Relaxed point defects in MgSbRb (P4/nmm)

Each is one defect in a periodic cell, named by the atoms that it adds and removes. Nearby atoms may have rearranged, and its site needn't be the most stable one. Unless it was free, the lattice is the bulk crystal's, which may come from another functional.

Sb in place of one Mg atom (Mg35Rb36Sb37, charge +2, atomic moments summing to 0.4 μB), relaxed in r2SCAN:
108
Lattice="0 14.6759 -8.5616 14.6759 0 -8.5616 -14.6759 0 -8.5616" pbc="T T T"
Rb -1.258 13.41 -22.635
Rb 3.669 13.414 -22.609
Rb -3.657 10.993 -20.156
Rb 1.218 11 -20.14
Sb -6.111 13.44 -18.76
Sb 3.669 8.52 -18.725
Sb -1.225 8.562 -18.731
Sb 3.67 13.443 -18.729
Sb -1.229 13.453 -18.733
Sb 8.568 13.453 -18.733
Mg 1.126 3.765 -17.124
Mg -1.249 6.141 -17.123
Mg -8.547 8.55 -17.122
Mg -3.669 8.56 -17.124
Mg 1.209 8.571 -17.122
Mg 6.13 8.571 -17.122
Mg -6.09 10.981 -17.123
Mg -1.223 11.007 -17.124
Mg 3.669 11.005 -17.111
Mg 8.561 11.007 -17.124
Mg -8.466 13.356 -17.123
Mg -3.659 13.438 -17.125
Mg 1.22 13.449 -17.124
Mg 6.119 13.449 -17.124
Mg 10.998 13.438 -17.125
Mg 3.669 6.187 -17.018
Mg -11.007 10.937 -17.019
Sb -3.625 1.221 -15.522
Sb 1.192 1.223 -15.528
Sb -8.56 6.121 -15.512
Sb -3.67 6.116 -15.515
Sb 1.209 6.12 -15.485
Sb 6.128 6.12 -15.486
Sb -13.466 10.999 -15.486
Sb -8.549 10.999 -15.486
Sb -3.668 11.002 -15.517
Sb 1.221 11 -15.513
Sb 6.116 11 -15.513
Sb 11.006 11.002 -15.517
Rb -6.107 3.674 -14.104
Rb -1.258 3.71 -14.072
Rb 8.596 3.711 -14.072
Rb -11.007 8.532 -14.066
Rb -6.101 8.548 -14.09
Rb 13.439 8.548 -14.09
Rb -1.237 8.573 -14.09
Rb 3.669 8.589 -14.065
Rb 8.575 8.573 -14.09
Rb -6.08 13.41 -14.074
Rb -1.231 13.447 -14.106
Rb 8.569 13.447 -14.106
Rb 3.669 13.457 -14.126
Rb 3.669 3.708 -14.048
Rb -8.521 1.223 -11.635
Rb -3.64 1.223 -11.619
Rb 1.229 1.223 -11.558
Rb 6.11 1.224 -11.558
Rb -3.657 6.129 -11.596
Rb 1.218 6.123 -11.578
Rb 6.12 6.123 -11.578
Rb 10.996 6.128 -11.595
Rb -13.495 6.15 -11.612
Rb -8.518 6.15 -11.613
Rb -8.556 11 -11.579
Rb -3.681 10.994 -11.595
Rb 1.18 10.971 -11.614
Rb 6.158 10.972 -11.613
Sb -11.007 3.703 -10.157
Sb -6.108 3.683 -10.199
Sb -1.229 3.671 -10.171
Sb 3.669 3.68 -10.165
Sb 8.568 3.671 -10.171
Sb 13.446 3.683 -10.199
Sb -6.112 8.562 -10.17
Sb -1.225 8.561 -10.169
Sb 3.669 8.607 -10.163
Sb 8.564 8.561 -10.17
Sb -1.227 13.44 -10.199
Sb 3.669 13.424 -10.158
Mg -6.045 1.224 -8.667
Mg 13.382 1.223 -8.666
Sb -11.007 1.225 -8.563
Mg -1.227 1.224 -8.573
Mg 3.669 1.222 -8.56
Mg 8.564 1.224 -8.573
Mg -3.658 3.683 -8.562
Mg 1.219 3.672 -8.561
Mg 6.119 3.672 -8.561
Mg 10.996 3.682 -8.562
Mg -8.464 3.765 -8.562
Mg -6.089 6.141 -8.562
Mg -1.223 6.115 -8.561
Mg 8.561 6.115 -8.561
Mg 1.209 8.55 -8.56
Mg -3.669 8.56 -8.562
Mg -1.248 10.981 -8.561
Mg 1.128 13.356 -8.561
Mg 3.669 6.119 -8.549
Sb -8.53 1.222 -6.967
Sb -3.713 1.221 -6.96
Sb 1.212 1.222 -6.955
Sb 6.126 1.222 -6.955
Sb -3.669 6.116 -6.954
Sb 1.221 6.121 -6.95
Rb 3.669 3.663 -5.563
Rb -1.231 3.674 -5.543
Rb -3.697 1.223 -3.057
Rb 1.183 1.223 -3.074

One Rb vacancy (Mg36Rb35Sb36, charge -1), relaxed in r2SCAN:
107
Lattice="0 14.6759 -8.5616 14.6759 0 -8.5616 -14.6759 0 -8.5616" pbc="T T T"
Rb -1.117 13.559 -22.592
Rb 3.562 13.559 -22.591
Rb -3.661 11.016 -20.162
Rb 1.224 11.043 -20.152
Sb -1.222 8.558 -18.738
Sb 3.669 8.56 -18.739
Sb -1.24 13.437 -18.735
Sb 3.685 13.437 -18.735
Sb -6.119 13.455 -18.737
Sb 8.564 13.455 -18.738
Mg 1.222 3.667 -17.175
Mg 1.223 13.497 -17.196
Mg -6.11 6.112 -17.12
Mg -1.222 6.104 -17.13
Mg 3.667 6.104 -17.131
Mg -8.565 8.566 -17.12
Mg -3.665 8.555 -17.121
Mg 1.224 8.562 -17.126
Mg 6.111 8.555 -17.121
Mg -6.121 11.012 -17.121
Mg -1.228 11.018 -17.133
Mg 3.674 11.018 -17.132
Mg 8.566 11.011 -17.122
Mg -3.658 13.448 -17.133
Mg 6.104 13.447 -17.132
Mg -8.573 13.454 -17.129
Mg 11.019 13.455 -17.13
Sb 1.223 1.222 -15.628
Sb -3.652 1.223 -15.525
Sb -8.551 6.125 -15.502
Sb -3.656 6.101 -15.507
Sb 1.223 6.097 -15.526
Sb 6.1 6.099 -15.509
Sb -13.453 11.024 -15.525
Sb -8.575 11.02 -15.507
Sb -3.679 10.997 -15.506
Sb 1.223 11.011 -15.533
Sb 6.124 10.996 -15.504
Sb 11.02 11.019 -15.51
Rb -6.106 3.66 -14.106
Rb 8.551 3.661 -14.107
Rb -11.016 8.571 -14.106
Rb -6.115 8.561 -14.098
Rb -1.215 8.551 -14.108
Rb 3.662 8.55 -14.107
Rb 8.561 8.56 -14.099
Rb 13.461 8.57 -14.107
Rb -6.125 13.461 -14.107
Rb -1.215 13.46 -14.14
Rb 3.662 13.46 -14.139
Rb 8.57 13.46 -14.107
Rb -1.117 3.563 -14.03
Rb 3.563 3.563 -14.03
Rb -8.549 1.223 -11.612
Rb -3.633 1.224 -11.59
Rb 6.08 1.224 -11.59
Rb -13.454 6.128 -11.612
Rb -8.556 6.121 -11.603
Rb -3.66 6.107 -11.604
Rb 1.224 6.081 -11.59
Rb 6.106 6.106 -11.601
Rb 11.002 6.121 -11.604
Rb -8.57 11.017 -11.604
Rb -3.674 11.003 -11.603
Rb 1.224 10.997 -11.612
Rb 6.121 11.003 -11.603
Sb -10.996 3.68 -10.217
Sb -6.117 3.67 -10.177
Sb -1.24 3.687 -10.173
Sb 3.685 3.685 -10.17
Sb 8.565 3.67 -10.176
Sb 13.44 3.682 -10.217
Sb -6.115 8.562 -10.171
Sb -1.222 8.566 -10.177
Sb 3.669 8.566 -10.176
Sb 8.56 8.561 -10.17
Sb -1.234 13.444 -10.218
Sb 3.682 13.442 -10.217
Mg -11.009 1.223 -8.614
Mg -6.114 1.224 -8.564
Mg -1.178 1.224 -8.635
Mg 3.623 1.222 -8.634
Mg 8.56 1.224 -8.564
Mg 13.455 1.224 -8.614
Mg 1.222 3.624 -8.635
Mg -8.573 3.667 -8.569
Mg -3.658 3.674 -8.571
Mg 6.104 3.675 -8.57
Mg 11.019 3.667 -8.568
Mg -6.12 6.112 -8.559
Mg -1.229 6.105 -8.571
Mg 3.675 6.105 -8.57
Mg -3.665 8.565 -8.56
Mg 1.223 8.56 -8.564
Mg -1.221 11.02 -8.569
Mg 3.668 11.02 -8.568
Mg 1.224 13.455 -8.614
Sb -8.579 1.222 -6.965
Sb -3.665 1.222 -6.971
Sb 1.222 1.222 -6.954
Sb 6.11 1.222 -6.972
Sb 1.223 6.109 -6.972
Sb -3.678 6.124 -6.943
Rb -1.215 3.662 -5.578
Rb 3.661 3.661 -5.577
Rb -3.68 1.225 -3.05
Rb 1.223 1.224 -3.036

One Mg vacancy (Mg35Rb36Sb36, charge -2), relaxed in r2SCAN:
107
Lattice="0 14.6759 -8.5616 14.6759 0 -8.5616 -14.6759 0 -8.5616" pbc="T T T"
Rb 3.669 13.588 -22.84
Rb -1.252 13.446 -22.664
Rb -3.665 11.007 -20.152
Rb 1.235 11.041 -20.175
Sb 3.669 8.638 -18.751
Sb -1.224 8.573 -18.737
Sb -6.102 13.457 -18.722
Sb -1.211 13.454 -18.734
Sb 3.669 13.473 -18.746
Sb 8.55 13.454 -18.734
Mg 3.669 6.147 -17.183
Mg -1.253 1.224 -17.063
Mg 1.307 3.583 -17.123
Mg -1.205 6.098 -17.123
Mg -3.668 8.56 -17.123
Mg 1.233 8.567 -17.125
Mg 6.105 8.567 -17.125
Mg -6.133 11.025 -17.124
Mg -1.217 11.013 -17.123
Mg 3.669 11.033 -17.135
Mg 8.555 11.013 -17.123
Mg -13.366 13.537 -17.123
Mg -8.647 13.536 -17.123
Mg -3.662 13.462 -17.122
Mg 1.232 13.462 -17.123
Mg 6.106 13.462 -17.123
Mg 11.001 13.462 -17.122
Sb -3.743 1.224 -15.497
Sb 1.057 1.222 -15.46
Sb -8.561 6.103 -15.511
Sb -3.678 6.118 -15.509
Sb 1.226 6.128 -15.523
Sb 6.112 6.127 -15.522
Sb -13.45 10.993 -15.521
Sb -8.564 10.992 -15.521
Sb -3.659 11.003 -15.511
Sb 1.223 11.018 -15.513
Sb 6.115 11.017 -15.513
Sb 10.998 11.003 -15.511
Rb 3.669 3.531 -14.276
Rb -6.149 3.658 -14.07
Rb -1.25 3.674 -14.102
Rb 8.588 3.674 -14.102
Rb -11.007 8.55 -14.096
Rb -6.113 8.558 -14.092
Rb -1.224 8.564 -14.093
Rb 3.669 8.569 -14.097
Rb 8.562 8.563 -14.093
Rb 13.451 8.558 -14.092
Rb -6.086 13.447 -14.102
Rb 3.669 13.436 -14.068
Rb -1.189 13.463 -14.072
Rb 8.527 13.463 -14.072
Rb -3.661 1.225 -11.587
Rb 1.208 1.224 -11.614
Rb 6.13 1.224 -11.614
Rb -13.459 6.144 -11.583
Rb -8.554 6.144 -11.583
Rb -3.667 6.116 -11.592
Rb 1.235 6.082 -11.612
Rb 6.104 6.082 -11.612
Rb 11.005 6.116 -11.592
Rb -8.573 11.041 -11.613
Rb -3.672 11.008 -11.59
Rb 1.217 10.98 -11.583
Rb 6.121 10.98 -11.583
Rb -8.699 1.223 -11.405
Sb -6.1 3.668 -10.164
Sb -1.212 3.67 -10.172
Sb 3.669 3.651 -10.183
Sb 8.551 3.67 -10.172
Sb 13.438 3.668 -10.163
Sb -11.006 3.835 -10.221
Sb 3.669 8.487 -10.187
Sb -6.113 8.573 -10.175
Sb -1.227 8.55 -10.175
Sb 8.565 8.55 -10.175
Sb 3.669 13.287 -10.227
Sb -1.234 13.457 -10.161
Mg 3.669 1.223 -8.561
Mg -8.645 3.583 -8.562
Mg -3.663 3.66 -8.56
Mg 1.232 3.659 -8.56
Mg 6.107 3.659 -8.56
Mg 11.001 3.66 -8.559
Mg -6.134 6.097 -8.562
Mg -1.218 6.11 -8.56
Mg 3.669 6.09 -8.573
Mg 8.556 6.11 -8.561
Mg -3.67 8.56 -8.562
Mg 1.232 8.554 -8.562
Mg 6.107 8.554 -8.563
Mg -1.204 11.025 -8.562
Mg 3.669 10.976 -8.622
Mg -6.084 1.224 -8.502
Mg -1.197 1.224 -8.549
Mg 8.535 1.223 -8.549
Sb -8.396 1.221 -6.899
Sb -3.595 1.224 -6.935
Sb 1.244 1.221 -6.936
Sb 6.094 1.221 -6.937
Sb -3.661 6.118 -6.947
Sb 1.223 6.103 -6.95
Rb -1.189 3.658 -5.509
Rb 3.669 3.684 -5.511
Rb -3.677 1.225 -3.026
Rb 1.362 1.223 -2.843
